Relaxed structures: P213 CoSi(100) on Pnma BaCl2(100)

5 cells of CoSi(100) on 2 of BaCl2(100), with [012] along [010]; the film is strained by −3.7% and −3.8% in the plane and +3.6% along its normal. The learned potential PET-MAD placed the film on the substrate, for up to three pairs of terminations. DFT then relaxed up to 6 Å on each side of the interface, with the rest of the substrate held and the rest of the film rigid, and the same atoms of each slab alone.

The interface (20 Ba, 40 Cl, 60 Co and 60 Si atoms), relaxed in r2SCAN+rVV10:
180
Lattice="9.4152 0 0 0 9.4223 0 0 0 46.08" pbc="T T F"
Cl 1.181 3.008 6.761
Cl 5.889 3.008 6.761
Cl 1.178 8.67 7.011
Cl 5.886 8.67 7.011
Ba 3.529 1.213 7.984
Ba 8.236 1.213 7.984
Ba 1.175 5.857 8.258
Ba 5.883 5.857 8.258
Cl 3.528 4.163 9.056
Cl 8.236 4.163 9.056
Cl 3.533 7.834 9.792
Cl 8.241 7.834 9.792
Cl 1.178 1.58 10.344
Cl 5.885 1.58 10.344
Cl 1.177 5.383 11.297
Cl 5.884 5.383 11.297
Ba 3.531 3.592 12.105
Ba 8.238 3.592 12.105
Ba 1.177 8.303 12.089
Ba 5.885 8.303 12.089
Cl 3.531 0.652 12.928
Cl 8.238 0.652 12.928
Cl 3.531 6.326 13.822
Cl 8.238 6.326 13.822
Cl 1.177 3.096 14.284
Cl 5.885 3.096 14.284
Cl 1.177 8.771 15.177
Cl 5.885 8.771 15.177
Ba 3.531 1.12 16.017
Ba 8.238 1.12 16.017
Ba 1.177 5.831 16
Ba 5.885 5.831 16
Cl 3.531 4.059 16.84
Cl 8.238 4.059 16.84
Cl 3.531 7.808 17.733
Cl 8.238 7.808 17.733
Cl 1.177 1.615 18.196
Cl 5.885 1.615 18.196
Cl 1.177 5.363 19.089
Cl 5.885 5.363 19.089
Ba 3.531 3.592 19.928
Ba 8.238 3.592 19.928
Ba 1.177 8.303 19.912
Ba 5.885 8.303 19.912
Cl 3.469 0.659 20.839
Cl 8.215 0.66 20.8
Cl 3.482 6.246 21.641
Cl 8.247 6.314 21.605
Cl 6.007 3.187 21.915
Cl 1.309 3.095 22.397
Cl 0.942 8.774 23
Cl 5.622 8.788 22.996
Ba 5.994 5.719 23.721
Ba 1.102 5.877 23.836
Ba 7.909 1.146 23.897
Ba 3.198 0.717 24.313
Cl 8.429 4.068 24.879
Cl 5.297 2.776 24.964
Cl 3.606 6.9 25.055
Cl 7.921 7.727 25.067
Co 5.035 2.31 27.165
Co 8.745 4.165 27.193
Co 3.136 6.123 27.168
Co 6.968 7.928 27.194
Si 5.289 0.053 27.262
Co 1.28 0.446 27.284
Si 9.05 1.917 27.269
Si 3.352 3.888 27.288
Si 1.445 7.663 27.303
Si 7.114 5.718 27.399
Si 3.122 1.447 27.94
Si 1.208 5.203 27.913
Si 6.852 3.299 28.047
Si 5.008 7.099 27.989
Si 8.782 8.968 28.01
Co 7.118 1.04 28.175
Co 1.459 2.934 28.164
Co 5.205 4.816 28.196
Co 8.995 6.682 28.242
Co 3.334 8.591 28.186
Co 4.813 0.908 29.399
Co 8.585 2.764 29.439
Co 2.909 4.679 29.425
Si 0.891 1.216 29.492
Si 4.634 3.118 29.499
Si 8.425 4.972 29.517
Co 6.694 6.549 29.485
Si 2.748 6.883 29.483
Co 1.043 8.415 29.508
Si 6.539 8.761 29.482
Si 6.736 1.817 30.343
Si 1.089 3.697 30.34
Si 4.847 5.595 30.35
Si 2.976 9.369 30.342
Co 8.425 0.358 30.408
Co 2.781 2.241 30.398
Co 6.538 4.113 30.407
Co 0.899 5.993 30.42
Si 8.622 7.469 30.376
Co 4.661 7.909 30.387
Co 1.272 0.517 31.721
Co 5.038 2.398 31.715
Co 8.805 4.281 31.727
Co 3.158 6.168 31.714
Co 6.916 8.058 31.718
Si 5.202 0.173 31.774
Si 8.972 2.057 31.774
Si 3.318 3.941 31.774
Si 7.086 5.823 31.779
Si 1.442 7.709 31.781
Si 3.114 1.482 32.613
Si 6.88 3.367 32.613
Si 1.23 5.251 32.613
Si 4.997 7.136 32.613
Si 8.763 9.02 32.613
Co 7.072 1.061 32.667
Co 1.423 2.945 32.667
Co 5.189 4.83 32.667
Co 8.955 6.714 32.667
Co 3.306 8.599 32.667
Co 4.8 0.905 33.983
Si 0.88 1.252 34.044
Co 8.566 2.789 33.983
Si 4.646 3.136 34.044
Co 2.917 4.674 33.983
Si 8.412 5.02 34.044
Co 6.683 6.558 33.983
Si 2.763 6.905 34.044
Co 1.034 8.443 33.983
Si 6.529 8.789 34.044
Co 8.422 0.354 34.917
Si 6.739 1.821 34.87
Co 2.773 2.238 34.917
Si 1.09 3.706 34.87
Co 6.539 4.123 34.917
Si 4.856 5.59 34.87
Co 0.89 6.007 34.917
Si 8.623 7.475 34.87
Co 4.656 7.892 34.917
Si 2.973 9.359 34.87
Co 1.281 0.519 36.205
Co 5.047 2.404 36.205
Co 8.813 4.288 36.205
Co 3.164 6.173 36.205
Co 6.93 8.057 36.205
Si 5.205 0.17 36.284
Si 8.971 2.055 36.284
Si 3.322 3.939 36.284
Si 7.088 5.824 36.284
Si 1.439 7.708 36.284
Co 7.072 1.069 37.118
Si 3.101 1.488 37.142
Co 1.423 2.954 37.118
Si 6.867 3.373 37.142
Co 5.189 4.838 37.118
Si 1.218 5.257 37.142
Co 8.955 6.723 37.118
Si 4.984 7.142 37.142
Co 3.306 8.607 37.118
Si 8.75 9.026 37.142
Co 4.841 0.92 38.41
Co 8.607 2.804 38.41
Co 2.958 4.689 38.41
Co 6.724 6.573 38.41
Co 1.075 8.458 38.41
Si 0.897 1.269 38.652
Si 4.663 3.154 38.652
Si 8.43 5.038 38.652
Si 2.78 6.923 38.652
Si 6.546 8.807 38.652
Co 8.4 0.369 39.298
Co 2.751 2.253 39.298
Co 6.517 4.138 39.298
Co 0.868 6.022 39.298
Co 4.634 7.907 39.298
Si 2.97 0.006 39.377
Si 6.736 1.89 39.377
Si 1.087 3.775 39.377
Si 4.853 5.659 39.377
Si 8.619 7.544 39.377

The slab of Pnma BaCl2(100) alone (20 Ba and 40 Cl atoms), relaxed in r2SCAN+rVV10:
60
Lattice="9.4152 0 0 0 9.4223 0 0 0 32" pbc="T T F"
Cl 1.181 3.008 6.752
Cl 5.889 3.008 6.752
Cl 1.178 8.67 7.002
Cl 5.886 8.67 7.002
Ba 3.529 1.213 7.975
Ba 8.236 1.213 7.975
Ba 1.175 5.857 8.249
Ba 5.883 5.857 8.249
Cl 3.528 4.163 9.048
Cl 8.236 4.163 9.048
Cl 3.533 7.834 9.784
Cl 8.241 7.834 9.784
Cl 1.178 1.58 10.336
Cl 5.885 1.58 10.336
Cl 1.177 5.383 11.288
Cl 5.884 5.383 11.288
Ba 3.531 3.592 12.097
Ba 8.238 3.592 12.097
Ba 1.177 8.303 12.08
Ba 5.885 8.303 12.08
Cl 3.531 0.652 12.919
Cl 8.238 0.652 12.919
Cl 3.531 6.326 13.813
Cl 8.238 6.326 13.813
Cl 1.177 3.096 14.275
Cl 5.885 3.096 14.275
Cl 1.177 8.771 15.169
Cl 5.885 8.771 15.169
Ba 3.531 1.12 16.008
Ba 8.238 1.12 16.008
Ba 1.177 5.831 15.992
Ba 5.885 5.831 15.992
Cl 3.531 4.059 16.831
Cl 8.238 4.059 16.831
Cl 3.531 7.808 17.724
Cl 8.238 7.808 17.724
Cl 1.177 1.615 18.187
Cl 5.885 1.615 18.187
Cl 1.177 5.363 19.08
Cl 5.885 5.363 19.08
Ba 3.531 3.592 19.92
Ba 8.238 3.592 19.92
Ba 1.177 8.303 19.903
Ba 5.885 8.303 19.903
Cl 3.531 0.673 20.71
Cl 8.239 0.673 20.71
Cl 3.532 6.292 21.662
Cl 8.24 6.292 21.662
Cl 1.177 3.116 22.214
Cl 5.885 3.116 22.214
Cl 1.181 8.877 22.95
Cl 5.888 8.877 22.95
Ba 3.534 1.148 23.75
Ba 8.242 1.148 23.75
Ba 1.176 5.926 24.029
Ba 5.883 5.926 24.029
Cl 3.53 3.964 24.994
Cl 8.238 3.964 24.994
Cl 3.533 7.725 25.248
Cl 8.24 7.725 25.248

The strained slab of P213 CoSi(100) alone (60 Co and 60 Si atoms), relaxed in r2SCAN+rVV10:
120
Lattice="9.4152 0 0 0 9.4223 0 0 0 25.6" pbc="T T F"
Si 5.252 0.094 6.726
Si 9.018 1.979 6.726
Si 3.369 3.863 6.726
Si 7.135 5.748 6.726
Si 1.486 7.632 6.726
Co 1.265 0.451 6.779
Co 5.031 2.335 6.779
Co 8.797 4.22 6.779
Co 3.148 6.104 6.779
Co 6.914 7.989 6.779
Si 3.122 1.446 7.45
Si 6.888 3.33 7.45
Si 1.239 5.215 7.45
Si 5.005 7.099 7.45
Si 8.771 8.984 7.45
Co 7.104 1.048 7.663
Co 1.455 2.933 7.663
Co 5.221 4.817 7.663
Co 8.987 6.702 7.663
Co 3.338 8.586 7.663
Co 4.798 0.865 8.947
Co 8.564 2.749 8.947
Co 2.915 4.634 8.947
Co 6.681 6.518 8.947
Co 1.032 8.403 8.947
Si 0.866 1.208 8.96
Si 4.632 3.092 8.96
Si 8.398 4.977 8.96
Si 2.749 6.861 8.96
Si 6.515 8.745 8.96
Si 6.72 1.803 9.818
Si 1.071 3.688 9.818
Si 4.837 5.572 9.818
Si 8.603 7.457 9.818
Si 2.954 9.341 9.818
Co 8.412 0.339 9.88
Co 2.763 2.224 9.88
Co 6.529 4.108 9.88
Co 0.88 5.993 9.88
Co 4.646 7.877 9.88
Si 5.192 0.161 11.245
Co 1.259 0.504 11.192
Si 8.958 2.045 11.245
Co 5.025 2.388 11.192
Si 3.309 3.93 11.245
Co 8.791 4.273 11.192
Si 7.075 5.814 11.245
Co 3.142 6.157 11.192
Si 1.425 7.699 11.245
Co 6.909 8.041 11.192
Co 7.06 1.046 12.139
Si 3.102 1.468 12.085
Co 1.411 2.931 12.139
Si 6.868 3.352 12.085
Co 5.177 4.815 12.139
Si 1.218 5.237 12.085
Co 8.943 6.7 12.139
Si 4.984 7.121 12.085
Co 3.294 8.584 12.139
Si 8.751 9.006 12.085
Co 4.788 0.89 13.455
Si 0.868 1.237 13.516
Co 8.554 2.775 13.455
Si 4.634 3.121 13.516
Co 2.905 4.66 13.455
Si 8.4 5.006 13.516
Co 6.671 6.544 13.455
Si 2.751 6.89 13.516
Co 1.022 8.428 13.455
Si 6.517 8.775 13.516
Si 6.727 1.807 14.343
Si 1.078 3.691 14.343
Si 4.844 5.576 14.343
Si 8.61 7.46 14.343
Si 2.961 9.345 14.343
Co 8.41 0.339 14.389
Co 2.76 2.224 14.389
Co 6.527 4.108 14.389
Co 0.877 5.993 14.389
Co 4.644 7.877 14.389
Co 1.269 0.505 15.677
Co 5.035 2.389 15.677
Co 8.801 4.274 15.677
Co 3.152 6.158 15.677
Co 6.918 8.043 15.677
Si 5.193 0.156 15.756
Si 8.959 2.04 15.756
Si 3.31 3.925 15.756
Si 7.076 5.809 15.756
Si 1.427 7.694 15.756
Co 7.06 1.055 16.59
Si 3.089 1.474 16.614
Co 1.411 2.939 16.59
Si 6.855 3.358 16.614
Co 5.177 4.824 16.59
Si 1.206 5.243 16.614
Co 8.943 6.708 16.59
Si 4.972 7.127 16.614
Co 3.293 8.593 16.59
Si 8.738 9.012 16.614
Co 4.829 0.905 17.882
Co 8.595 2.79 17.882
Co 2.946 4.674 17.882
Co 6.712 6.559 17.882
Co 1.063 8.443 17.882
Si 0.885 1.255 18.124
Si 4.651 3.139 18.124
Si 8.417 5.024 18.124
Si 2.768 6.908 18.124
Si 6.534 8.793 18.124
Co 8.388 0.354 18.77
Si 6.724 1.876 18.849
Co 2.739 2.239 18.77
Si 1.075 3.76 18.849
Co 6.505 4.123 18.77
Si 4.841 5.645 18.849
Co 0.856 6.008 18.77
Si 8.607 7.529 18.849
Co 4.622 7.892 18.77
Si 2.958 9.414 18.849
